Relaxed structures: Ca2PtO4

In Ca2PtO4, every Ca atom was replaced by Mg, Sr or Ba. Each began in the structure of Ca2PtO4, and the atoms and the lattice relaxed within its symmetry.

Sr2PtO4 (Cmmm), relaxed in PBEsol (Quantum ESPRESSO):
{"group": "Cmmm", "cell": {"a": 7.298, "b": 9.567, "c": 3.315}, "sites": [["O", "4g", 0.1713, 0.5, 0], ["O", "4j", 0, 0.2834, 0.5], ["Pt", "2c", 0, 0.5, 0.5], ["Sr", "4e", 0.25, 0.25, 0]]}

Ba2PtO4 (Cmmm), relaxed in PBEsol (Quantum ESPRESSO):
{"group": "Cmmm", "cell": {"a": 7.963, "b": 9.989, "c": 3.395}, "sites": [["Ba", "4e", 0.25, 0.25, 0], ["O", "4g", 0.1545, 0.5, 0], ["O", "4j", 0, 0.2919, 0.5], ["Pt", "2c", 0, 0.5, 0.5]]}
